Relaxed point defects in SrSiO3 (C2/c)

Each is one defect in a periodic cell, named by the atoms that it adds and removes. Nearby atoms may have rearranged, and its site needn't be the most stable one. Unless it was free, the lattice is the bulk crystal's, which may come from another functional.

F in place of one O atom (FO53Si18Sr18, charge -1), loosely relaxed in r2SCAN:
90
Lattice="-4.007 0 10.1287 12.3456 0 -0.0054 6.1728 10.7281 -0.0027" pbc="T T T"
Sr 13.408 5.423 0.006
Sr 11.302 8.839 0.03
Sr 9.257 5.351 0.058
O 13.293 3.006 0.705
O 7.305 6.505 1.035
O 13.509 10.052 1.044
O 5.173 3.109 1.087
O 11.382 6.608 1.109
O 17.479 10.26 1.079
O 9.184 2.868 1.184
O 15.314 6.466 1.153
O 9.154 10.032 1.16
Si 13.116 3.108 2.342
O 3.892 1.341 2.507
O 6.523 1.353 2.482
Si 5.196 2.372 2.498
Si 11.438 5.863 2.529
O 5.168 6.214 2.519
Si 6.705 6.864 2.468
O 6.486 8.519 2.48
O 16.18 8.505 2.503
Si 5.155 9.525 2.497
O 11.364 9.779 2.52
Si 12.907 10.425 2.474
O 11.431 2.576 2.551
Si 9.899 3.22 2.576
O 12.747 4.841 2.558
O 10.08 4.887 2.561
Si 3.62 6.848 2.56
Si 9.818 10.426 2.553
O 5.215 3.121 3.899
O 7.379 6.498 3.862
O 11.425 6.688 3.896
O 13.566 10.055 3.877
O 5.164 10.237 3.919
O 9.243 2.875 3.996
O 3.029 6.517 4.004
O 9.207 10.079 3.985
Sr 7.258 1.798 5.035
Sr 3.002 1.927 5.002
Sr 5.257 5.301 5.045
Sr 9.263 5.431 5.036
Sr 7.259 8.933 5.043
Sr 11.422 8.863 5.031
Sr -0.956 1.683 5.054
Sr 13.378 5.412 5.091
Sr 15.453 9.008 5.06
F 0.958 3.056 5.298
O 5.301 0.669 6.082
O 5.335 7.813 6.133
O 0.863 0.466 6.227
O 9.312 0.474 6.165
O 3.357 4.059 6.201
O 7.159 4.226 6.163
O 11.31 4.548 6.187
O 9.304 7.621 6.16
O 13.323 7.849 6.237
Si 4.67 0.308 7.5
O 3.111 0.917 7.515
O 10.632 2.308 7.497
O 10.666 9.373 7.527
Si 1.581 0.237 7.623
Si 9.345 1.24 7.562
O 7.988 2.209 7.589
Si 7.726 3.864 7.612
Si 10.807 3.977 7.573
Si 3.249 4.791 7.601
O 1.905 5.796 7.581
O 4.545 5.836 7.65
Si 1.656 7.449 7.627
Si 4.742 7.483 7.577
O 3.189 8.111 7.597
Si 9.359 8.334 7.582
O 9.239 4.54 7.709
O 8.025 9.318 7.681
O 5.307 0.686 8.913
O -2.922 0.483 8.965
O 3.21 4.054 9.014
O 6.988 4.189 8.977
O -0.815 4.266 8.971
O 9.44 7.594 8.988
O 5.39 7.896 8.972
O 1.002 0.649 9.054
O 1.038 7.784 9.06
Sr 7.22 1.741 10.097
Sr -0.951 1.831 10.107
Sr 3.254 1.855 10.086
Sr 1.087 5.293 10.11
Sr 11.433 8.928 10.085
Sr 3.252 9.04 10.102

F in place of one O atom (FO53Si18Sr18, atomic moments summing to 0.5 μB), loosely relaxed in r2SCAN:
90
Lattice="-4.007 0 10.1287 12.3456 0 -0.0054 6.1728 10.7281 -0.0027" pbc="T T T"
Sr 3.052 1.811 0
Sr 7.268 1.861 -0.001
Sr 5.094 5.298 0.011
Sr 9.272 5.361 0.031
Sr 11.282 8.854 0.017
Sr 7.247 9.011 -0.002
O 13.301 3.031 0.726
O 5.144 3.109 1.117
O 7.314 6.493 1.059
O 11.401 6.635 1.127
O 13.489 10.074 1.057
O 17.484 10.261 1.113
O 9.223 2.862 1.18
O 15.308 6.477 1.16
O 9.134 10.055 1.171
Si 13.029 3.198 2.327
O 6.494 1.359 2.512
Si 5.167 2.376 2.528
Si 11.445 5.886 2.536
O 5.165 6.212 2.537
Si 6.709 6.851 2.49
O 6.487 8.507 2.512
O 16.182 8.507 2.539
Si 5.161 9.523 2.529
O 11.341 9.787 2.53
Si 12.885 10.43 2.49
O 3.847 1.356 2.556
O 11.462 2.586 2.567
Si 9.907 3.224 2.577
O 10.111 4.882 2.559
O 12.772 4.861 2.55
Si 3.618 6.85 2.57
Si 9.797 10.43 2.57
O 5.183 3.112 3.941
O 7.382 6.479 3.886
O 11.443 6.665 3.928
O 13.545 10.055 3.892
O 5.182 10.249 3.947
O 9.257 2.866 3.992
O 3.016 6.501 4.008
O 9.198 10.08 4.008
F 1 3.04 4.31
Sr 7.267 1.796 5.043
Sr 9.281 5.42 5.042
Sr 11.42 8.862 5.037
Sr -0.993 1.692 5.09
Sr 3.107 1.865 5.088
Sr 5.248 5.302 5.054
Sr 13.401 5.437 5.114
Sr 7.251 8.938 5.054
Sr 15.442 9.003 5.067
O 5.294 0.69 6.111
O 11.444 4.271 6.122
O 5.323 7.811 6.136
O 9.303 0.467 6.183
O 0.95 0.668 6.222
O 3.159 4.044 6.196
O 7.166 4.23 6.162
O 9.312 7.612 6.169
O 13.31 7.839 6.249
Si 4.695 0.305 7.541
O 10.661 9.378 7.532
Si 1.605 0.301 7.629
O 3.15 0.944 7.583
Si 9.324 1.207 7.594
O -1.701 2.231 7.58
O 7.998 2.22 7.601
Si 7.773 3.879 7.597
Si 10.863 3.891 7.555
O 9.316 4.524 7.605
Si 3.181 4.783 7.607
O 1.858 5.806 7.626
O 4.502 5.799 7.586
Si 4.722 7.454 7.571
O 3.178 8.099 7.607
Si 9.337 8.363 7.573
O 8.01 9.374 7.602
Si 1.635 7.463 7.652
O 5.347 0.661 8.949
O -0.79 4.263 8.945
O -2.989 0.451 8.997
O 3.206 4.046 9.019
O 7.096 4.259 8.981
O 9.375 7.646 8.992
O 5.385 7.823 8.973
O 1 0.659 9.062
O 1.024 7.818 9.081
Sr 7.237 1.717 10.096
Sr 9.408 5.455 10.075
Sr 11.421 8.943 10.121

F in place of one O atom (FO107Si36Sr36, charge +1), relaxed in r2SCAN:
180
Lattice="0 -14.3041 0 10.1798 -3.576 -10.1314 8.3386 -7.1521 10.1233" pbc="T T T"
O 9.173 -11.183 -9.032
O 9.144 -4.028 -9.009
O 9.207 -15.261 -7.682
O 10.527 -12.968 -7.702
Si 7.631 -14.62 -7.59
O 7.89 -12.972 -7.608
Si 9.187 -11.924 -7.63
O 9.175 -8.089 -7.607
Si 7.628 -7.451 -7.566
Si 10.719 -7.446 -7.645
O 7.848 -5.794 -7.585
O 10.496 -5.79 -7.625
Si 9.17 -4.777 -7.603
Si 10.667 -14.573 -7.499
O 11.377 -14.972 -6.171
O 9.245 -11.226 -6.206
O 11.379 -7.82 -6.242
O 9.2 -4.037 -6.194
O 13.187 -18.528 -6.138
O 7.078 -14.987 -6.146
O 13.185 -11.386 -6.139
O 7.028 -7.81 -6.133
Sr 7.104 -12.443 -5.059
Sr 9.242 -8.998 -5.08
Sr 5.092 -8.941 -5.067
Sr 13.265 -8.867 -5.066
Sr 11.256 -5.371 -5.063
Sr 7.096 -5.312 -5.056
Sr 9.226 -16.211 -5.018
Sr 13.304 -16.039 -5.023
Sr 11.271 -12.466 -5.004
O 13.325 -20.986 -3.955
O 9.332 -13.67 -4.015
O 7.157 -10.266 -3.951
O 9.319 -6.498 -4.01
O 7.161 -17.428 -3.942
O 11.147 -17.211 -3.895
O 13.301 -13.844 -3.948
O 4.985 -13.639 -3.91
O 11.111 -10.067 -3.9
O 4.964 -6.484 -3.899
O 14.676 -19.239 -2.558
Si 14.897 -17.583 -2.575
Si 8.736 -14.017 -2.575
O 14.653 -12.091 -2.568
Si 14.861 -10.438 -2.596
O 13.324 -9.789 -2.553
O 8.495 -8.509 -2.553
Si 8.717 -6.852 -2.574
Si 13.349 -20.256 -2.54
O 12.027 -19.239 -2.515
Si 11.804 -17.584 -2.491
O 13.351 -16.947 -2.528
Si 7.179 -16.693 -2.529
O 5.86 -15.672 -2.525
O 8.503 -15.672 -2.548
Si 5.654 -14.019 -2.516
O 7.192 -13.375 -2.55
Si 13.332 -13.11 -2.536
O 12.011 -12.085 -2.512
Si 11.782 -10.428 -2.499
Si 7.175 -9.529 -2.538
O 5.847 -8.514 -2.518
Si 5.625 -6.856 -2.496
O 7.17 -6.217 -2.532
O 15.567 -17.219 -1.176
O 9.393 -13.638 -1.175
O 15.51 -10.073 -1.187
O 9.378 -6.48 -1.172
O 3.211 -2.872 -1.175
O 13.384 -20.995 -1.13
O 7.197 -17.418 -1.114
O 11.199 -17.226 -1.06
O 13.364 -13.845 -1.126
O 5.061 -13.663 -1.077
O 17.367 -13.617 -1.075
O 7.194 -10.271 -1.128
O 3.162 -10.087 -1.114
O 11.188 -10.068 -1.064
O 5.014 -6.502 -1.065
O 17.423 -20.828 -1.012
Sr 17.325 -23.371 -0.07
Sr 3.203 -12.581 -0.071
Sr 1.071 -8.737 -0.084
Sr 11.265 -19.734 0.005
Sr 15.418 -19.663 -0.027
Sr 5.114 -16.172 0.011
Sr 9.262 -16.1 0.009
Sr 17.43 -16.116 -0.013
Sr 13.414 -16.033 -0.008
Sr 11.271 -12.583 0.017
Sr 7.275 -12.452 -0.012
Sr 15.408 -12.537 -0.007
Sr 5.103 -9.001 0.003
Sr 9.252 -8.94 -0.002
Sr 13.375 -8.877 -0.023
Sr 3.103 -5.324 -0.01
Sr 7.25 -5.307 -0.009
Sr 1.07 -1.719 -0.008
O 15.311 -22.153 1.14
O 13.499 -18.546 1.059
O 7.318 -14.958 1.058
O 11.319 -14.776 1.122
O 13.49 -11.378 1.053
O 5.129 -11.205 1.104
O 7.31 -7.815 1.056
O 11.317 -7.615 1.113
O 1.148 -4.221 1.054
O 5.142 -4.041 1.119
O 9.135 -18.56 1.176
O 15.305 -14.972 1.155
O 2.964 -14.949 1.153
F 1.246 -11.444 1.241
O 9.138 -11.4 1.168
O 2.948 -7.827 1.165
O 11.345 -18.822 2.534
Si 12.891 -18.187 2.49
O 12.667 -16.532 2.512
Si 11.343 -15.512 2.534
O 5.163 -15.232 2.524
Si 6.714 -14.602 2.491
O 3.826 -12.934 2.541
O 6.484 -12.946 2.508
Si 5.164 -11.928 2.524
O 11.344 -11.662 2.53
Si 12.888 -11.023 2.487
O 10.018 -9.369 2.544
O 12.667 -9.366 2.508
Si 11.34 -8.35 2.525
O 5.16 -8.09 2.525
Si 6.709 -7.453 2.489
O 3.841 -5.794 2.545
O 6.49 -5.798 2.51
Si 5.169 -4.779 2.53
Si 9.798 -18.186 2.577
O 10.019 -16.529 2.554
Si 3.619 -14.596 2.564
Si 9.798 -11.025 2.569
Si 3.616 -7.448 2.563
O 13.559 -18.564 3.889
O 7.372 -14.974 3.894
O 11.369 -14.776 3.946
O 13.556 -11.392 3.887
O 5.183 -11.189 3.934
O 7.367 -7.822 3.892
O 11.37 -7.611 3.935
O 5.192 -4.045 3.943
O 9.198 -18.54 4.015
O 9.193 -11.382 4.001
Sr 5.241 -16.159 5.045
Sr 11.419 -12.574 5.043
Sr 5.237 -9.003 5.047
Sr 13.431 -8.948 5.045
Sr 11.421 -19.736 5.051
Sr 9.267 -16.017 5.069
Sr 7.257 -12.502 5.053
Sr 9.264 -8.872 5.055
Sr 7.252 -5.369 5.058
O 5.316 -13.642 6.122
O 11.492 -10.039 6.113
O 5.303 -6.494 6.114
O 9.315 -21.011 6.216
O 11.51 -17.218 6.157
O 9.313 -13.822 6.18
O 7.13 -10.026 6.221
O 7.11 -17.192 6.272
Si 10.887 -10.394 7.545
Si 9.338 -20.252 7.612
O 8.012 -19.238 7.611
O 10.667 -19.241 7.578
Si 10.885 -17.584 7.574
O 9.341 -16.94 7.594
Si 9.34 -13.057 7.574
O 8.013 -12.05 7.596
O 10.666 -12.05 7.558
Si 7.792 -10.394 7.622
O 9.339 -9.759 7.589
Si 7.798 -17.582 7.652
O 9.363 -13.778 8.995
O 9.364 -20.931 9.058

F in place of one O atom (FO53Si18Sr18, atomic moments summing to 0.5 μB), relaxed in HSE06:
90
Lattice="-4.007 0 10.1287 12.3456 0 -0.0054 6.1728 10.7281 -0.0027" pbc="T T T"
Sr 5.088 5.295 0.019
Sr 9.261 5.37 0.025
Sr 11.275 8.857 0.016
Sr 15.43 8.941 -0.004
Sr 7.247 9.018 0.002
F 13.263 3.043 0.493
O 5.123 3.092 1.113
O 7.311 6.501 1.066
O 11.383 6.655 1.118
O 13.485 10.077 1.061
O 17.479 10.256 1.118
O 9.197 2.86 1.165
O 15.313 6.48 1.167
O 9.134 10.075 1.17
O 12.762 4.859 2.443
O 6.484 1.359 2.512
Si 5.159 2.373 2.531
O 11.451 2.587 2.47
Si 9.898 3.224 2.548
O 10.111 4.879 2.536
Si 11.438 5.885 2.51
O 5.166 6.217 2.542
Si 6.707 6.855 2.496
O 6.483 8.509 2.518
O 16.183 8.506 2.549
Si 5.157 9.523 2.534
O 11.337 9.794 2.526
Si 12.88 10.433 2.49
O 3.837 1.359 2.564
Si 13.01 3.205 2.635
Si 3.619 6.851 2.577
Si 9.794 10.433 2.573
O 5.186 3.121 3.931
O 7.381 6.48 3.887
O 11.463 6.626 3.918
O 13.539 10.056 3.888
O 5.181 10.255 3.945
O 9.287 2.864 3.976
O 3.017 6.495 4.007
O 9.194 10.067 4.001
O 1.061 2.995 4.191
Sr 7.271 1.796 5.044
Sr 9.284 5.418 5.044
Sr 11.432 8.839 5.032
Sr -0.951 1.702 5.104
Sr 3.076 1.882 5.099
Sr 5.251 5.293 5.064
Sr 1.077 5.376 5.13
Sr 7.248 8.94 5.059
Sr 15.433 9.016 5.075
O 5.31 0.682 6.118
O 5.319 7.817 6.142
O 9.297 0.475 6.196
O 0.942 0.643 6.24
O 3.181 4.05 6.22
O 7.172 4.225 6.169
O 11.439 4.27 6.151
O 9.319 7.603 6.174
O 13.313 7.835 6.252
Si 4.696 0.298 7.535
O 10.663 9.374 7.527
Si 1.613 0.283 7.633
O 3.151 0.931 7.584
Si 9.32 1.213 7.605
O -1.705 2.233 7.599
O 7.996 2.225 7.616
Si 7.77 3.881 7.607
Si 10.854 3.891 7.577
O 9.311 4.523 7.62
Si 3.189 4.792 7.623
O 1.862 5.805 7.636
O 4.503 5.812 7.602
Si 4.718 7.464 7.575
O 3.174 8.099 7.612
Si 9.346 8.358 7.572
O 8.018 9.361 7.609
Si 1.634 7.46 7.653
O 5.335 0.652 8.949
O -2.991 0.461 9.009
O 3.205 4.056 9.032
O -0.804 4.257 8.97
O 7.091 4.267 8.986
O 9.386 7.65 8.994
O 5.377 7.841 8.974
O 1.01 0.644 9.064
O 1.024 7.815 9.08
Sr 7.197 1.698 10.087
Sr -0.919 1.779 10.106
Sr 3.253 1.864 10.124
Sr 9.406 5.493 10.073

F in place of one O atom (FO53Si18Sr18, charge -1), relaxed in HSE06:
90
Lattice="-4.007 0 10.1287 12.3456 0 -0.0054 6.1728 10.7281 -0.0027" pbc="T T T"
Sr 7.265 1.872 0.009
Sr 5.08 5.29 0.021
Sr 11.27 8.847 0.034
Sr 15.436 8.938 0
Sr 7.247 9.025 0.001
Sr 2.976 1.846 0.063
Sr 9.269 5.358 0.053
O 5.137 3.099 1.134
O 7.305 6.502 1.075
O 11.374 6.644 1.133
O 13.493 10.068 1.069
O 17.476 10.246 1.12
O 9.197 2.875 1.18
O 15.325 6.497 1.176
O 9.135 10.048 1.194
O 6.499 1.351 2.516
Si 5.171 2.364 2.543
O 11.457 2.592 2.495
O 12.763 4.86 2.485
Si 11.45 5.867 2.529
Si 6.707 6.861 2.506
O 6.486 8.513 2.525
Si 5.162 9.528 2.543
O 11.349 9.777 2.534
Si 12.888 10.425 2.497
O 3.873 1.331 2.592
Si 0.804 3.128 2.639
Si 9.924 3.222 2.564
O 10.099 4.886 2.556
O 5.168 6.22 2.557
Si 3.622 6.856 2.592
O 16.187 8.511 2.567
Si 9.805 10.417 2.588
O 5.201 3.115 3.941
O 7.382 6.491 3.896
O 11.445 6.645 3.925
O 13.546 10.047 3.895
O 9.274 2.867 3.981
O 3.022 6.501 4.023
O 9.206 10.045 4.015
O 5.191 10.256 3.954
O 1.052 2.999 4.256
Sr 9.289 5.414 5.045
Sr 11.424 8.835 5.046
Sr -0.94 1.736 5.091
Sr 7.279 1.8 5.053
Sr 3.056 1.879 5.099
Sr 5.254 5.283 5.074
Sr 13.402 5.347 5.095
Sr 7.25 8.949 5.076
Sr 15.439 9.03 5.089
O 5.295 0.675 6.13
O 7.177 4.22 6.133
O 11.416 4.295 6.142
O 9.303 0.483 6.178
O 3.203 4.039 6.233
O 9.305 7.618 6.188
O 5.327 7.818 6.156
O 0.946 0.622 6.255
O 13.31 7.852 6.262
Si 4.69 0.301 7.554
O 3.143 0.93 7.616
Si 9.32 1.225 7.591
O 7.983 2.222 7.569
O 10.638 2.247 7.568
Si 7.76 3.881 7.586
Si 10.834 3.908 7.572
O 9.291 4.547 7.589
Si 3.19 4.793 7.629
O 1.863 5.804 7.621
O 4.5 5.816 7.608
Si 4.719 7.463 7.584
O 3.174 8.095 7.611
Si 9.34 8.355 7.596
O 10.656 9.374 7.553
Si 1.598 0.286 7.665
Si 1.634 7.456 7.653
O 8.012 9.36 7.652
O -0.78 4.306 8.932
O 7 4.288 8.913
O -2.997 0.413 8.961
O 5.344 0.658 8.959
O 3.191 4.065 9.043
O 9.39 7.63 9.009
O 5.369 7.844 8.985
O 0.982 0.659 9.085
O 1.029 7.803 9.085
F 9.24 3.047 9.897
Sr 7.238 1.73 10.113
Sr 9.411 5.439 10.116
